Relaxed structures from a DFT study of one Ar atom in porous organosilicate glass (SiCOH) with two methyl groups to three Si (modelled as Si27C18O45H54)

They can include metastable forms, forms that only their symmetry keeps from distorting, and reference structures, such as a clean host or a free molecule. Many lattices were held, and may come from another functional. Learned potentials proposed many of the starting structures, and made any amorphous part.

A cell of the film with one added Ar (1 Ar, 18 C, 54 H, 45 O and 27 Si atoms), relaxed in r2SCAN+rVV10:
145
Lattice="12.5733 0.129 0.0919 0.1428 13.7754 0.4231 0.101 0.4051 12.913" pbc="T T T"
Si 7.794 1.091 0.331
C 9.552 1.607 0.317
O 2.637 4.592 0.283
O 0.178 2.254 0.524
H 9.815 5.574 0.62
Si 1.879 5.934 0.757
O 0.475 8.836 0.762
O 6.871 2.298 0.927
O 0.293 5.603 0.965
H 9.928 1.781 1.33
Si 5.313 2.517 1.324
H 10.347 4.04 1.33
Si 11.516 8.738 1.347
O 2.857 10.627 1.309
O 6.16 11.451 1.348
C 10.156 5.094 1.544
O 2.23 1.135 1.675
Si 10.095 11.37 1.745
O 7.739 13.565 1.696
Si 0.747 1.716 1.93
H 5.472 4.881 1.994
O 4.812 1.146 2.067
O 10.96 10.049 2.087
Si 11.678 5.914 2.158
H 3.66 6.861 2.185
H 9.346 5.154 2.277
C 2.603 6.608 2.311
O 8.596 11.162 2.295
Si 7.282 12.141 2.311
O 11.431 7.512 2.389
O 10.795 12.636 2.439
C 5.124 3.952 2.458
Si 3.426 0.484 2.551
O 12.397 0.682 2.637
H 2.067 7.521 2.593
H 4.069 4.081 2.719
Si 3.011 11.177 2.819
O 3.651 12.67 2.759
O 0.815 2.935 2.993
H 8.069 2.82 3.058
H 2.516 5.896 3.138
H 5.037 9.886 3.332
H 5.688 3.798 3.382
O 1.52 11.258 3.473
O 12.163 5.327 3.602
Si 11.405 13.485 3.655
C 4.065 10.038 3.808
O 10.077 0.574 3.91
H 3.577 9.063 3.907
O 3.167 0.81 4.114
C 8.141 2.632 4.133
O 10.948 3.061 4.091
Si 12.379 3.809 4.11
C 6.76 12.33 4.062
H 5.854 12.929 4.17
H 7.367 1.901 4.393
H 6.602 11.361 4.543
Si 9.804 2.021 4.599
H 7.575 12.836 4.593
H 7.917 3.567 4.659
H 4.234 10.433 4.816
O 12.056 12.525 4.78
Si 0.893 11.619 4.934
Ar 9.544 10.16 5.354
Si 2.559 0.243 5.516
O 0.44 3.695 5.5
H 12.568 9.522 5.489
O 1.945 12.605 5.694
C 0.608 10.115 5.945
O 1.463 1.312 6.046
O 9.928 1.86 6.204
H 1.556 9.633 6.201
H 4.905 13.222 6.617
Si 0.866 2.667 6.7
H 4.366 0.943 7.042
H 12.663 10.488 6.971
H 10.255 4.841 7.096
H 9.057 12.99 7.118
C 4.095 13.768 7.112
H 3.024 3.687 7.261
O 12.102 2.407 7.627
Si 10.472 2.454 7.618
H 10.722 12.674 7.602
C 2.093 3.483 7.799
H 8.783 4.218 7.864
C 9.877 4.176 7.88
C 9.685 12.668 7.955
H 3.786 13.187 7.984
H 1.711 4.438 8.172
H 9.417 11.637 8.209
H 2.33 2.859 8.668
O 9.931 1.469 8.78
H 10.215 4.568 8.843
H 0.428 13.604 9.073
H 10.527 7.993 9.209
H 1.598 12.269 9.164
H 2.138 13.951 9.332
Si 9.454 13.755 9.421
C 1.334 13.248 9.576
H 5.031 1.522 9.693
O 7.874 13.886 9.777
H 12.513 3.676 9.901
H 4.499 4.174 9.94
H 4.736 13.579 10.041
C 5.058 0.574 10.239
H 3.312 5.468 10.186
C 10.274 7.83 10.261
H 9.189 7.917 10.368
H 10.564 6.809 10.525
C 4.082 4.866 10.678
O 10.24 13.156 10.713
H 11.134 3.141 10.865
C 12.128 3.593 10.921
O 10.709 10.563 10.93
H 4.881 5.542 10.998
H 4.448 0.689 11.142
O 0.189 8.751 11.121
Si 6.926 13.889 11.1
H 12.037 4.6 11.344
Si 11.134 9.04 11.332
Si 1.089 13.184 11.398
O 0.582 0.88 11.531
H 6.937 9.327 11.51
O 2.231 2.928 11.626
Si 10.877 12.017 11.636
O 7.395 1.18 11.736
O 6.996 12.399 11.756
Si 0.69 2.459 11.867
O 2.4 10.005 11.89
O 12.451 12.294 11.882
Si 3.385 3.961 12.119
O 4.67 11.287 12.23
O 2.421 12.638 12.158
Si 1.33 8.864 12.274
O 2.091 7.445 12.463
C 7.006 9.682 12.544
Si 3.115 11.259 12.636
H 9.777 2.937 12.661
Si 6.224 11.337 12.708
H 10.281 1.241 12.772
H 8.064 9.722 12.823
O 4.555 3.129 12.874
O 10.747 8.812 12.915
O 10.124 12.016 13.063
H 6.514 8.946 13.188

A cell of the film with one added Ar (1 Ar, 18 C, 54 H, 45 O and 27 Si atoms), relaxed in r2SCAN+rVV10:
145
Lattice="12.5733 0.129 0.0919 0.1428 13.7754 0.4231 0.101 0.4051 12.913" pbc="T T T"
Si 7.803 1.089 0.34
C 9.563 1.598 0.349
O 2.626 4.594 0.302
O 0.177 2.278 0.529
H 9.806 5.574 0.628
Si 1.869 5.939 0.77
O 0.478 8.84 0.773
O 6.874 2.301 0.916
O 0.28 5.615 0.971
Si 5.319 2.534 1.316
O 2.844 10.653 1.307
H 9.921 1.781 1.367
H 10.335 4.048 1.355
Si 11.517 8.753 1.358
O 6.175 11.443 1.35
C 10.145 5.105 1.558
O 2.23 1.163 1.682
O 7.73 13.57 1.711
Si 10.103 11.386 1.758
Si 0.747 1.742 1.936
H 5.499 4.902 1.965
O 4.811 1.172 2.069
O 10.974 10.069 2.099
Si 11.667 5.929 2.166
H 3.643 6.873 2.202
H 9.333 5.173 2.289
C 2.588 6.608 2.328
O 8.609 11.176 2.321
Si 7.284 12.142 2.322
C 5.146 3.98 2.439
O 11.421 7.525 2.396
O 10.803 12.659 2.44
Si 3.426 0.507 2.553
O 12.399 0.707 2.643
H 2.043 7.513 2.62
H 4.093 4.119 2.704
Si 3.001 11.203 2.817
O 3.648 12.694 2.753
O 0.813 2.96 3
H 8.068 2.843 3.067
H 2.51 5.888 3.148
H 5.019 9.897 3.329
H 5.713 3.829 3.361
O 1.511 11.288 3.474
O 12.156 5.348 3.612
Si 11.405 13.51 3.657
C 4.049 10.058 3.806
O 10.074 0.599 3.907
H 3.552 9.088 3.906
O 3.171 0.825 4.119
C 8.139 2.657 4.142
O 10.948 3.082 4.107
Si 12.378 3.832 4.12
C 6.743 12.321 4.068
H 5.823 12.897 4.171
H 7.364 1.928 4.405
H 6.604 11.348 4.546
Si 9.802 2.041 4.606
H 7.542 12.846 4.606
H 7.919 3.592 4.668
H 4.223 10.453 4.813
O 12.051 12.555 4.787
Si 0.887 11.645 4.937
Si 2.556 0.263 5.52
O 0.443 3.72 5.508
H 12.494 9.583 5.517
O 1.944 12.623 5.698
C 0.589 10.144 5.949
O 1.456 1.331 6.044
O 9.923 1.871 6.211
H 1.525 9.619 6.162
H 4.9 13.246 6.636
Si 0.864 2.686 6.705
H 12.698 10.534 6.998
H 4.351 0.965 7.061
H 10.248 4.854 7.103
H 9.111 13.003 7.12
C 4.085 13.79 7.126
H 3.03 3.683 7.273
O 12.098 2.428 7.63
Si 10.468 2.468 7.624
H 10.772 12.704 7.625
C 2.094 3.492 7.807
H 8.773 4.228 7.866
C 9.867 4.188 7.886
C 9.73 12.681 7.963
H 3.77 13.206 7.993
H 1.721 4.455 8.172
H 9.472 11.645 8.205
H 2.32 2.871 8.681
O 9.933 1.482 8.789
H 10.199 4.582 8.851
H 0.378 13.638 9.099
H 10.523 7.985 9.228
H 1.542 12.296 9.151
H 2.095 13.973 9.323
Si 9.47 13.762 9.429
C 1.292 13.272 9.579
H 5.057 1.541 9.71
O 7.887 13.878 9.777
H 12.504 3.682 9.906
H 4.517 4.232 9.96
H 4.747 13.601 10.048
H 3.275 5.478 10.187
C 5.076 0.588 10.25
C 10.266 7.84 10.281
H 9.181 7.935 10.385
H 10.546 6.819 10.561
C 4.06 4.906 10.691
O 10.252 13.172 10.728
H 11.132 3.096 10.85
C 12.111 3.579 10.921
O 10.713 10.576 10.938
H 4.827 5.613 11.024
O 0.187 8.755 11.134
Si 6.942 13.887 11.104
H 4.469 0.702 11.155
Ar 7.919 4.799 11.214
H 11.982 4.58 11.349
Si 11.132 9.053 11.343
Si 1.086 13.193 11.405
H 6.942 9.325 11.506
O 0.593 0.885 11.557
O 2.226 2.945 11.625
O 7.426 1.169 11.74
Si 10.88 12.028 11.651
O 7.001 12.394 11.756
Si 0.688 2.468 11.874
O 2.402 10.004 11.897
O 12.454 12.301 11.905
Si 3.378 3.978 12.125
O 2.432 12.64 12.133
O 4.674 11.285 12.239
Si 1.331 8.867 12.284
O 2.09 7.448 12.474
C 7.007 9.675 12.541
Si 3.116 11.264 12.634
H 9.809 2.919 12.684
Si 6.231 11.332 12.71
H 10.295 1.221 12.826
H 8.063 9.706 12.828
O 4.558 3.147 12.866
O 10.744 8.834 12.928
O 10.12 12.024 13.074
H 6.505 8.94 13.179

A cell of the film with one added Ar (1 Ar, 18 C, 54 H, 45 O and 27 Si atoms), relaxed in r2SCAN+rVV10:
145
Lattice="12.5733 0.129 0.0919 0.1428 13.7754 0.4231 0.101 0.4051 12.913" pbc="T T T"
Si 7.804 1.106 0.335
C 9.561 1.623 0.312
O 2.63 4.587 0.282
O 0.199 2.26 0.515
H 9.8 5.582 0.638
Si 1.873 5.929 0.755
O 0.492 8.842 0.764
O 6.883 2.309 0.944
O 0.282 5.606 0.946
H 9.943 1.793 1.323
Si 5.323 2.524 1.336
Si 11.531 8.746 1.349
O 2.863 10.644 1.304
O 6.184 11.457 1.339
H 10.325 4.05 1.357
C 10.147 5.108 1.563
O 2.245 1.132 1.67
Si 10.111 11.378 1.741
O 7.755 13.572 1.691
Si 0.766 1.723 1.922
H 5.475 4.883 2.031
O 4.824 1.146 2.067
O 10.978 10.059 2.088
Si 11.681 5.921 2.155
H 3.64 6.828 2.224
H 9.346 5.182 2.305
C 2.579 6.58 2.326
O 8.617 11.175 2.307
Si 7.299 12.15 2.308
O 11.444 7.519 2.389
O 10.815 12.652 2.417
C 5.128 3.948 2.483
Si 3.438 0.485 2.553
O 12.411 0.696 2.632
H 2.043 7.489 2.62
H 4.072 4.073 2.744
Si 3.018 11.178 2.819
O 3.664 12.669 2.773
O 0.84 2.944 2.984
H 8.081 2.845 3.078
H 2.473 5.852 3.136
H 5.041 9.877 3.322
H 5.689 3.786 3.407
O 1.526 11.258 3.474
O 12.183 5.334 3.593
Si 11.416 13.499 3.639
C 4.066 10.023 3.796
O 10.085 0.59 3.888
H 3.576 9.047 3.874
O 3.175 0.819 4.114
O 10.976 3.068 4.093
Si 12.406 3.818 4.104
C 6.767 12.338 4.056
C 8.164 2.656 4.152
H 5.861 12.936 4.162
H 7.39 1.929 4.422
H 6.608 11.368 4.535
Si 9.828 2.03 4.597
H 7.58 12.845 4.59
H 7.953 3.59 4.683
H 4.231 10.398 4.812
O 12.059 12.538 4.767
Si 0.893 11.629 4.93
Si 2.566 0.247 5.514
O 0.476 3.708 5.491
H 12.492 9.572 5.514
Ar 4.285 6.16 5.617
O 1.946 12.613 5.688
C 0.586 10.134 5.948
O 1.474 1.318 6.05
O 9.966 1.849 6.199
H 1.518 9.605 6.167
H 4.911 13.218 6.61
Si 0.89 2.683 6.697
H 4.374 0.933 7.047
H 12.691 10.529 6.993
H 10.225 4.837 7.083
H 9.049 13.021 7.11
C 4.102 13.762 7.109
H 3.064 3.667 7.26
O 12.124 2.441 7.628
Si 10.494 2.456 7.614
H 10.706 12.666 7.595
C 2.125 3.488 7.795
H 8.77 4.186 7.862
C 9.865 4.167 7.872
C 9.667 12.677 7.944
H 3.792 13.174 7.975
H 1.76 4.456 8.152
H 9.378 11.649 8.188
H 2.344 2.871 8.673
O 9.967 1.463 8.776
H 10.2 4.57 8.832
H 0.428 13.614 9.065
H 10.549 7.967 9.219
H 1.594 12.273 9.15
H 2.14 13.953 9.32
Si 9.46 13.761 9.416
C 1.334 13.253 9.565
H 5.036 1.558 9.695
O 7.883 13.925 9.776
H 12.534 3.693 9.895
H 4.528 4.201 9.948
H 4.747 13.613 10.024
C 5.064 0.604 10.232
H 3.315 5.472 10.19
C 10.294 7.818 10.272
H 9.208 7.905 10.377
H 10.585 6.8 10.55
C 4.092 4.882 10.686
O 10.234 13.147 10.706
H 11.156 3.163 10.863
C 12.153 3.608 10.916
O 10.722 10.559 10.923
H 4.875 5.572 11.015
H 4.45 0.708 11.133
O 0.205 8.753 11.124
Si 6.931 13.92 11.097
H 12.069 4.614 11.344
Si 11.15 9.039 11.334
Si 1.093 13.189 11.387
O 0.59 0.886 11.52
H 6.965 9.367 11.472
O 2.255 2.921 11.619
Si 10.881 12.014 11.63
O 7.394 1.206 11.74
O 7 12.426 11.745
Si 0.709 2.463 11.858
O 2.418 10.005 11.89
O 12.453 12.301 11.874
Si 3.397 3.964 12.121
O 2.426 12.64 12.144
O 4.681 11.302 12.229
Si 1.347 8.867 12.277
O 2.104 7.447 12.469
C 7.026 9.704 12.511
Si 3.125 11.267 12.631
H 9.783 2.955 12.658
Si 6.238 11.355 12.695
H 10.288 1.259 12.76
H 8.082 9.741 12.8
O 4.57 3.144 12.884
O 10.762 8.82 12.918
H 6.53 8.958 13.14
O 10.129 12.008 13.057

A cell of the film with one added Ar (1 Ar, 18 C, 54 H, 45 O and 27 Si atoms), relaxed in r2SCAN+rVV10:
145
Lattice="12.5733 0.129 0.0919 0.1428 13.7754 0.4231 0.101 0.4051 12.913" pbc="T T T"
Si 7.792 1.081 0.334
C 9.548 1.606 0.323
O 2.641 4.595 0.283
O 0.178 2.27 0.527
H 9.824 5.574 0.633
Si 1.886 5.937 0.761
O 0.477 8.836 0.768
O 6.865 2.289 0.922
O 0.302 5.607 0.981
H 9.92 1.785 1.336
Si 5.308 2.51 1.322
O 2.841 10.628 1.317
H 10.351 4.042 1.35
Si 11.518 8.742 1.357
O 6.168 11.44 1.359
C 10.163 5.098 1.559
O 2.227 1.146 1.679
O 7.737 13.559 1.704
Si 10.098 11.375 1.758
Si 0.746 1.731 1.933
H 5.471 4.876 1.973
O 4.808 1.143 2.073
O 10.968 10.056 2.096
Si 11.685 5.921 2.171
H 3.679 6.873 2.168
H 9.352 5.164 2.292
C 2.624 6.613 2.307
O 8.604 11.165 2.324
Si 7.284 12.137 2.325
C 5.126 3.952 2.447
O 11.433 7.517 2.398
O 10.8 12.646 2.441
Si 3.419 0.487 2.555
O 12.394 0.698 2.637
H 2.087 7.524 2.596
H 4.073 4.085 2.716
Si 2.993 11.18 2.826
O 3.636 12.673 2.76
O 0.816 2.947 2.999
H 8.078 2.845 3.051
H 2.552 5.902 3.136
H 5.019 9.892 3.337
H 5.699 3.807 3.367
O 1.502 11.265 3.481
O 12.169 5.338 3.618
Si 11.401 13.503 3.655
C 4.048 10.042 3.815
O 10.069 0.595 3.899
H 3.561 9.066 3.912
O 3.159 0.809 4.118
C 8.144 2.662 4.128
O 10.954 3.073 4.11
Si 12.386 3.82 4.123
C 6.748 12.326 4.072
H 5.829 12.904 4.173
H 7.363 1.939 4.389
Ar 6.004 6.881 4.486
Si 9.8 2.037 4.6
H 7.926 3.601 4.648
H 6.61 11.356 4.555
H 7.549 12.854 4.604
H 4.218 10.435 4.824
O 12.049 12.553 4.789
Si 0.878 11.631 4.942
Si 2.554 0.243 5.522
O 0.453 3.702 5.51
H 12.462 9.58 5.517
O 1.942 12.603 5.703
C 0.565 10.132 5.951
O 1.457 1.311 6.053
O 9.912 1.861 6.206
H 1.495 9.595 6.159
H 4.901 13.222 6.627
Si 0.863 2.667 6.709
H 4.362 0.95 7.042
H 12.679 10.523 7.002
H 10.242 4.839 7.101
H 9.079 12.988 7.121
C 4.091 13.773 7.118
H 3.021 3.678 7.286
O 12.091 2.409 7.624
Si 10.461 2.452 7.619
H 10.742 12.681 7.617
C 2.087 3.472 7.818
H 8.771 4.215 7.871
C 9.865 4.173 7.885
C 9.701 12.664 7.96
H 3.782 13.198 7.993
H 1.706 4.426 8.197
H 9.44 11.629 8.205
H 2.32 2.841 8.684
O 9.923 1.465 8.782
H 10.204 4.565 8.848
H 0.412 13.607 9.088
H 10.519 7.988 9.224
H 1.578 12.267 9.176
H 2.125 13.946 9.339
Si 9.455 13.747 9.427
C 1.319 13.248 9.588
H 5.03 1.504 9.698
O 7.873 13.868 9.779
H 12.496 3.669 9.9
H 4.505 4.165 9.943
H 4.735 13.561 10.05
C 5.058 0.557 10.246
H 3.327 5.468 10.185
C 10.265 7.833 10.277
H 9.18 7.926 10.383
H 10.549 6.812 10.547
C 4.09 4.86 10.68
O 10.239 13.159 10.724
H 11.122 3.138 10.875
C 12.116 3.591 10.923
O 10.707 10.567 10.941
H 4.894 5.529 11.002
H 4.45 0.673 11.15
O 0.184 8.752 11.129
Si 6.927 13.873 11.104
H 12.026 4.601 11.34
Si 11.13 9.044 11.343
Si 1.082 13.187 11.411
O 0.579 0.884 11.544
H 6.919 9.31 11.523
O 2.223 2.937 11.621
O 7.398 1.163 11.738
Si 10.872 12.02 11.651
O 6.997 12.382 11.762
Si 0.684 2.465 11.87
O 2.396 10.007 11.894
O 12.445 12.298 11.903
Si 3.384 3.959 12.119
O 4.665 11.287 12.248
O 2.418 12.64 12.164
Si 1.329 8.865 12.279
O 2.09 7.447 12.464
C 6.993 9.666 12.555
Si 3.108 11.26 12.645
H 9.767 2.936 12.665
Si 6.222 11.326 12.719
H 10.283 1.243 12.78
H 8.052 9.699 12.832
O 4.545 3.116 12.874
O 10.745 8.818 12.927
O 10.114 12.015 13.075
H 6.497 8.935 13.202

A cell of the film (18 C, 54 H, 45 O and 27 Si atoms), relaxed in r2SCAN+rVV10:
144
Lattice="13.3844 -0.1208 0.0651 -0.1024 13.5384 -0.6705 0.1121 -0.6492 11.4552" pbc="T T T"
H 11.69 6.87 -0.283
C 0.91 7.929 0.204
C 7.525 11.927 0.162
O 10.354 12.12 0.188
O 6.137 4.77 0.326
H 11.319 5.245 0.342
H 0.495 6.917 0.273
H 7.528 10.845 0.332
H 2.704 0.244 0.366
Si 8.511 1.99 0.517
H 0.132 8.645 0.485
Si 11.823 11.514 0.508
H 1.833 12.397 0.463
H 6.603 12.334 0.59
C 2.596 13.167 0.602
H 3.569 12.673 0.667
O 12.228 1.329 0.759
O 5.06 1.619 0.848
H 1.724 7.994 0.928
Si 9.012 12.702 0.916
O 12.681 12.623 1.342
O 9.1 0.784 1.41
O 11.73 10.172 1.394
O 7.895 3.137 1.477
H 1.785 10.48 1.542
Si 6.724 4.253 1.754
Si 12.731 0.713 2.162
H 8.23 6.129 2.164
H 2.853 9.256 2.233
Si 4.963 1.999 2.428
O 0.825 1.384 2.456
H 11.1 7.343 2.459
H 9.626 8.319 2.514
C 2.318 10.184 2.45
O 9.083 12.351 2.497
O 5.519 3.526 2.592
Si 2.292 0.713 2.7
C 7.413 5.653 2.714
H 3.063 10.957 2.662
O 3.395 1.907 2.857
H 6.646 6.408 2.909
C 10.595 8.152 2.996
Si 11.59 9.697 2.953
H 7.022 0.838 3.135
O 11.691 1.146 3.318
H 5.592 -0.175 3.431
C 5.976 0.851 3.458
O 13.073 9.431 3.543
H 7.808 5.311 3.675
O 10.866 10.882 3.798
Si 1.191 9.988 3.9
H 2.004 5.372 4.034
H 10.408 7.818 4.02
Si 9.705 12.012 3.961
O 2.225 -0.09 4.122
H 4.749 8.321 4.163
H 5.961 1.185 4.5
H 3.475 4.525 4.525
Si 1.103 12.979 4.626
H 4.673 10.019 4.658
H 7.897 10.524 4.705
O 1.131 11.376 4.748
H 1.886 3.797 4.812
C 2.442 4.74 4.814
Si 11.775 0.742 4.904
O 1.767 8.842 4.899
O 13.094 -0.193 5.044
C 4.628 8.988 5.023
C 8.374 11.433 5.086
H 7.6 12.2 5.19
O 10.479 -0.178 5.256
H 12.659 2.897 5.616
H 12.261 7.572 5.558
H 3.445 2.469 5.735
H 5.48 8.83 5.692
Si 3.043 8.613 5.886
C 11.881 2.218 5.982
H 10.943 2.778 6.029
H 4.158 11.986 5.98
H 4.436 1.069 6.131
H 8.774 11.22 6.082
O 3.048 7.067 6.347
Si 2.32 5.616 6.422
H 5.573 12.953 6.449
C 3.835 1.875 6.563
C 12.337 7.923 6.591
H 12.955 8.825 6.587
O 1.658 0.052 6.708
O 0.748 5.813 6.794
C 4.889 12.164 6.776
H 11.334 8.187 6.939
H 5.473 11.248 6.905
H 12.16 1.931 7.001
H 4.485 2.514 7.168
O 2.877 9.548 7.198
H 11.752 11.988 7.179
H 9.746 0.793 7.399
Si 2.494 1.133 7.578
O 3.079 4.811 7.626
Si 13.056 6.614 7.661
H 11.231 10.391 7.747
O 1.434 2.239 8.13
C 11.529 11.392 8.072
H 8.361 1.566 8.198
H 7.471 3.947 8.207
O 11.838 5.653 8.181
C 9.272 0.983 8.366
O 0.836 10.707 8.366
Si 4.072 12.633 8.363
Si 2.338 10.149 8.591
H 10.68 11.853 8.587
H 8.967 0.02 8.788
O 3.121 0.321 8.844
O 0.43 7.387 8.886
O 10.744 3.356 8.975
O 3.325 11.353 9.03
Si 3.291 4.993 9.225
Si 12.989 11.31 9.185
C 7.528 4.27 9.251
H 7.651 5.359 9.252
O 13.296 3.918 9.437
Si 11.796 4.539 9.363
Si 10.397 1.863 9.519
Si 1.138 3.01 9.525
O 4.83 4.794 9.635
O 0.09 12.917 9.588
O 11.809 1.064 9.669
H 8.427 3.84 9.694
O 2.82 6.468 9.655
O 2.314 9.027 9.757
O 5.574 2.27 10.012
O 2.435 3.848 9.996
Si 1.644 7.551 9.956
O 5.312 -0.393 10.073
Si 6.012 3.842 10.193
H 7.6 11.454 10.538
O 12.652 10.49 10.565
Si 12.972 0.694 10.727
O 0.774 1.911 10.653
Si 5.854 0.903 10.846
H 10.2 5.514 10.923
O 7.457 0.732 11.019
O 9.745 1.994 11.013
C 11.271 5.288 10.963

A cell of the film with one added Ar (1 Ar, 18 C, 54 H, 45 O and 27 Si atoms), relaxed in r2SCAN+rVV10:
145
Lattice="13.3844 -0.1208 0.0651 -0.1024 13.5384 -0.6705 0.1121 -0.6492 11.4552" pbc="T T T"
H 0.454 6.91 0.235
C 0.863 7.924 0.171
C 7.538 11.943 0.171
O 10.368 12.142 0.195
H 11.196 5.295 0.276
H 7.543 10.861 0.343
H 2.711 0.248 0.384
O 6.112 4.78 0.355
H 0.078 8.636 0.441
Si 8.507 2.006 0.519
Si 11.833 11.521 0.512
H 1.845 12.395 0.478
H 6.616 12.349 0.599
C 2.606 13.167 0.617
H 3.581 12.676 0.679
O 12.231 1.335 0.782
O 5.08 1.603 0.889
H 1.666 7.995 0.907
Si 9.025 12.722 0.922
O 12.701 12.623 1.344
O 9.107 0.803 1.41
O 11.73 10.179 1.397
O 7.889 3.148 1.481
H 1.762 10.471 1.536
Si 6.718 4.26 1.774
Si 12.744 0.711 2.179
H 8.236 6.126 2.175
H 2.831 9.238 2.208
H 11.126 7.343 2.42
C 2.305 10.168 2.435
O 0.837 1.381 2.477
Si 4.977 1.994 2.465
H 9.638 8.297 2.494
O 9.097 12.377 2.504
O 5.525 3.524 2.623
H 3.058 10.935 2.64
Si 2.303 0.707 2.72
Ar 12.784 4.537 2.719
C 7.416 5.659 2.73
O 3.408 1.897 2.889
H 6.656 6.421 2.923
C 10.61 8.135 2.972
Si 11.587 9.692 2.952
H 7.039 0.843 3.175
O 11.702 1.127 3.339
H 5.613 -0.173 3.474
C 5.994 0.854 3.5
O 13.069 9.435 3.551
H 7.811 5.317 3.691
O 10.846 10.864 3.801
Si 1.195 9.972 3.898
H 2.143 5.433 4.011
H 10.429 7.779 3.99
Si 9.702 12.011 3.968
O 2.235 -0.105 4.138
H 4.755 8.332 4.164
H 5.98 1.188 4.543
H 3.562 4.531 4.553
Si 1.114 12.955 4.639
H 1.939 3.845 4.743
H 4.667 10.031 4.654
H 7.876 10.537 4.696
C 2.522 4.769 4.796
O 1.161 11.352 4.76
Si 11.793 0.716 4.923
O 1.774 8.814 4.882
C 4.629 9.002 5.022
O 13.1 -0.237 5.051
C 8.356 11.442 5.08
H 7.588 12.216 5.177
O 10.491 -0.194 5.28
H 12.283 7.562 5.505
H 12.722 2.85 5.635
H 3.423 2.463 5.743
H 5.482 8.851 5.691
Si 3.045 8.617 5.883
C 11.925 2.191 6
H 11.001 2.775 6.035
H 4.17 11.996 5.999
H 4.418 1.065 6.137
H 8.746 11.225 6.08
Si 2.35 5.62 6.412
O 3.069 7.078 6.369
C 12.344 7.907 6.54
H 12.954 8.814 6.55
H 5.578 12.969 6.475
C 3.818 1.871 6.571
O 1.656 0.036 6.722
O 0.769 5.805 6.75
C 4.898 12.175 6.798
H 11.334 8.16 6.879
H 5.486 11.261 6.925
H 12.19 1.905 7.022
H 4.47 2.513 7.17
O 2.858 9.567 7.181
H 11.727 12 7.193
H 9.739 0.781 7.406
Si 2.484 1.125 7.591
O 3.087 4.807 7.625
Si 13.061 6.596 7.61
H 11.226 10.396 7.756
O 1.418 2.229 8.14
O 11.844 5.625 8.108
C 11.515 11.398 8.084
H 8.351 1.551 8.201
H 7.442 3.942 8.233
C 9.264 0.971 8.372
O 0.825 10.729 8.357
Si 4.069 12.634 8.381
Si 2.323 10.157 8.58
H 10.665 11.848 8.607
H 8.962 0.009 8.798
O 0.416 7.37 8.845
O 3.116 0.321 8.86
O 10.732 3.348 8.946
O 3.319 11.348 9.033
Si 3.281 4.995 9.225
Si 12.981 11.322 9.189
C 7.507 4.26 9.278
Si 11.779 4.541 9.318
H 7.637 5.348 9.282
O 13.277 3.919 9.431
Si 10.386 1.865 9.518
Si 1.119 3.013 9.527
O 2.803 6.471 9.644
O 0.081 12.927 9.6
O 11.796 1.066 9.688
H 8.406 3.823 9.715
O 4.814 4.795 9.656
O 2.284 9.024 9.734
Si 1.618 7.546 9.929
O 2.415 3.854 9.992
O 5.298 -0.395 10.104
O 5.545 2.27 10.053
Si 5.99 3.842 10.222
H 7.612 11.468 10.547
O 12.655 10.493 10.567
Si 12.962 0.702 10.744
O 0.758 1.925 10.666
H 10.164 5.609 10.79
Si 5.847 0.9 10.875
C 11.221 5.334 10.884
O 7.454 0.741 11.023
O 9.734 2.018 11.01
H 11.784 6.244 11.111
